Relaxed surfaces of Gd3O4I (I-4m2)

Miller indices refer to the conventional cell with roughly a = 4.0 Å, c = 20.1 Å. A slab's termination, or an adsorbate's site, needn't be the most stable one. Unless it was free, the lattice is the bulk crystal's, which may come from another functional.

A (103) slab (9 Gd, 3 I and 12 O atoms, net moment 21 μB), relaxed in r2SCAN with the first 8 atoms held:
24
Lattice="4.0267 0 0 -2.0134 11.6137 0 0 0 24.288" pbc="T T F"
O 2.013 7.623 11.149
I 2.013 0.048 11.251
O 0 4.086 11.352
Gd 0 8.343 11.587
Gd 2.013 5.331 12.111
Gd 0 2.319 12.634
O 0 6.467 12.802
O 2.013 3.148 13.139
O 2.013 9.609 7.622
I 2.013 2.062 7.753
Gd 0 10.314 8.105
O 0 6.362 8.15
Gd 2.013 7.347 8.77
Gd 0 4.438 9.116
O 0 8.72 9.476
O 2.013 5.218 9.735
O 2.013 5.6 14.563
O 0 1.82 14.778
Gd 0 6.265 15.013
Gd 2.013 3.367 15.441
I 0 9.587 15.446
O 0 4.325 16.004
Gd 0 0.589 16.405
O 2.013 1.388 16.861

A (001) slab (12 Gd, 4 I and 16 O atoms, net moment 28 μB), relaxed in r2SCAN:
32
Lattice="5.6947 0 0 0 5.6947 0 0 0 35.2588" pbc="T T F"
I 1.424 1.424 7.839
Gd 0.047 0.047 10.375
Gd 2.8 2.8 10.375
O 4.271 1.424 11.232
O 1.424 4.271 11.232
O 4.271 4.271 11.218
O 1.424 1.424 11.418
Gd 5.675 2.867 12.667
Gd 2.867 5.675 12.667
O 4.271 1.424 14.008
O 1.424 4.271 14.008
O 4.271 4.271 14.07
O 1.424 1.424 14.164
Gd 0.002 0.002 14.968
Gd 2.846 2.846 14.968
I 4.271 1.424 17.629
I 1.424 4.271 17.629
Gd 5.693 2.849 20.291
Gd 2.849 5.693 20.291
O 4.271 4.271 21.095
O 1.424 1.424 21.189
O 4.271 1.424 21.251
O 1.424 4.271 21.251
Gd 0.02 0.02 22.592
Gd 2.828 2.828 22.592
O 4.271 4.271 23.841
O 1.424 1.424 24.04
O 4.271 1.424 24.026
O 1.424 4.271 24.026
Gd 5.648 2.894 24.883
Gd 2.894 5.648 24.883
I 4.271 4.271 27.419

A (101) slab (9 Gd, 3 I and 12 O atoms, net moment 21 μB), relaxed in r2SCAN with the first 8 atoms held:
24
Lattice="4.0267 0 0 -2.0134 10.1216 0 0 0 26.7043" pbc="T T F"
O 0 0.227 11.656
Gd 2.013 1.053 11.824
O 0 7.091 13.049
Gd 2.013 8.52 13.339
O 0 9.823 13.604
I 2.013 3.259 14.326
Gd 0 5.865 14.855
O 2.013 6.816 15.048
O 0 0.771 7.556
Gd 2.013 1.528 7.88
O 0 8.074 9.264
Gd 2.013 9.194 9.559
O 2.013 0.585 9.672
I 2.013 4.103 9.773
Gd 0 6.639 10.873
O 2.013 7.544 11.118
O 2.013 9.58 15.547
Gd 2.013 0.242 15.883
O 0 6.112 16.988
Gd 2.013 7.736 17.188
O 0 8.826 17.367
I 2.013 2.733 18.391
Gd 0 5.326 18.889
O 2.013 6.271 19.076

A (112) slab (12 Gd, 4 I and 16 O atoms, net moment 28 μB), relaxed in r2SCAN with the first 12 atoms held:
32
Lattice="5.6947 0 0 0 10.3199 0 0 0 25.6334" pbc="T T F"
Gd 0 7.323 10.814
I 1.424 4.374 11.448
Gd 2.847 9.534 11.448
Gd 0 1.425 12.083
O 4.271 7.74 12.414
O 1.424 7.863 12.45
O 4.271 0.1 13.184
O 1.424 0.223 13.219
Gd 2.847 6.538 13.55
I 4.271 3.589 14.185
Gd 0 8.749 14.185
Gd 2.847 0.64 14.82
O 1.661 0.267 7.716
O 4.146 0.289 7.714
Gd 2.922 8.782 7.973
I 4.043 5.532 8.139
Gd 2.898 1.728 8.802
Gd 0.056 10.24 9.094
O 1.469 8.502 9.638
O 4.247 8.653 9.753
O 4.283 1.119 10.421
O 1.517 0.975 10.464
O 1.436 6.844 15.213
O 4.364 6.988 15.17
O 1.4 9.63 15.88
O 4.317 9.781 15.996
Gd 2.903 8.044 16.54
Gd 0.051 6.236 16.831
I 1.195 2.431 17.495
Gd 0.075 9.501 17.66
O 1.299 7.674 17.919
O 4.508 7.696 17.918

A (107) slab (15 Gd, 5 I and 20 O atoms, net moment 35 μB), relaxed in r2SCAN with the first 13 atoms held:
40
Lattice="4.0267 0 0 -2.0134 17.2344 0 0 0 26.9702" pbc="T T F"
Gd 0 7.033 11.942
O 0 4.828 12.307
O 2.013 17.165 12.345
Gd 2.013 15.034 12.815
I 0 10.21 12.958
Gd 2.013 0.77 13.537
O 2.013 3.255 13.571
O 0 15.592 13.609
Gd 0 3.74 14.26
O 0 1.535 14.625
O 2.013 13.872 14.663
Gd 2.013 11.741 15.133
I 0 6.917 15.276
I 2.013 1.444 7.651
O 0 6.476 7.995
Gd 0 4.309 8.218
O 2.013 9.771 8.765
Gd 2.013 7.176 8.944
O 2.013 4.84 8.985
Gd 0 10.194 9.499
O 0 8.207 10.112
O 0 3.269 10.158
Gd 0 1.136 10.432
I 0 13.559 10.571
Gd 2.013 4.028 11.233
O 2.013 6.541 11.205
O 2.013 1.615 11.299
Gd 0 14.776 15.826
O 0 17.161 15.9
O 0 12.261 15.982
Gd 0 0.525 16.526
O 2.013 10.357 16.832
O 2.013 15.483 17.039
Gd 2.013 8.45 17.585
I 0 3.364 17.738
Gd 0 11.384 18.071
O 0 13.867 18.228
O 0 8.971 18.373
Gd 2.013 14.225 18.852
O 2.013 12.079 18.986
